Relaxed surfaces of CdS2 (P-421m)

Miller indices refer to the conventional cell with roughly a = 5.7 Å, c = 4.4 Å. A slab's termination, or an adsorbate's site, needn't be the most stable one. Unless it was free, the lattice is the bulk crystal's, which may come from another functional.

A (001) slab (8 Cd and 16 S atoms), relaxed in r2SCAN+rVV10:
24
Lattice="5.6205 0 0 0 5.6205 0 0 0 29.3188" pbc="T T F"
S 2.068 0.742 7.131
S 3.552 4.878 7.131
Cd 0 0 8.477
Cd 2.81 2.81 8.477
S 4.882 2.072 9.797
S 0.738 3.549 9.797
S 2.071 0.739 11.273
S 3.549 4.882 11.273
Cd 0 0 12.607
Cd 2.81 2.81 12.607
S 4.882 2.072 13.941
S 0.739 3.549 13.941
S 2.072 0.739 15.378
S 3.549 4.882 15.378
Cd 0 0 16.712
Cd 2.81 2.81 16.712
S 4.882 2.071 18.045
S 0.739 3.549 18.045
S 2.072 0.738 19.521
S 3.549 4.882 19.521
Cd 0 0 20.841
Cd 2.81 2.81 20.841
S 4.878 2.068 22.188
S 0.742 3.552 22.188

A (102) slab (12 Cd and 24 S atoms), relaxed in r2SCAN+rVV10:
36
Lattice="5.6205 0 0 0 11.961 0 0 0 26.0437" pbc="T T F"
S 0.705 10.876 7.272
S 4.893 9.402 7.676
S 2.252 2.394 8.225
Cd 0.157 1.12 8.513
Cd 2.852 10.576 8.662
S 0.692 5.65 8.932
S 3.406 1.048 9.338
S 4.964 4.157 9.515
Cd 5.596 8.001 9.701
Cd 2.784 5.206 10.265
S 2.075 9.111 10.664
S 3.485 7.624 11.082
S 0.688 0.457 11.192
S 4.848 10.961 11.529
Cd 5.559 2.939 11.741
S 2.114 4.016 12.461
Cd 2.836 0.171 12.575
S 0.665 7.036 12.907
S 3.475 2.588 13.137
Cd 0.025 9.452 13.469
S 4.925 5.608 13.583
Cd 2.748 6.685 14.303
S 2.038 10.624 14.515
S 3.499 9.167 14.852
S 0.674 2 14.962
S 4.885 0.512 15.38
Cd 5.594 4.418 15.779
Cd 2.785 1.623 16.343
S 2.153 5.466 16.529
S 0.595 8.576 16.706
S 3.502 3.973 17.112
Cd 0.042 11.009 17.381
Cd 2.967 8.504 17.53
S 5.063 7.229 17.819
S 2.083 0.221 18.368
S 3.515 10.708 18.771
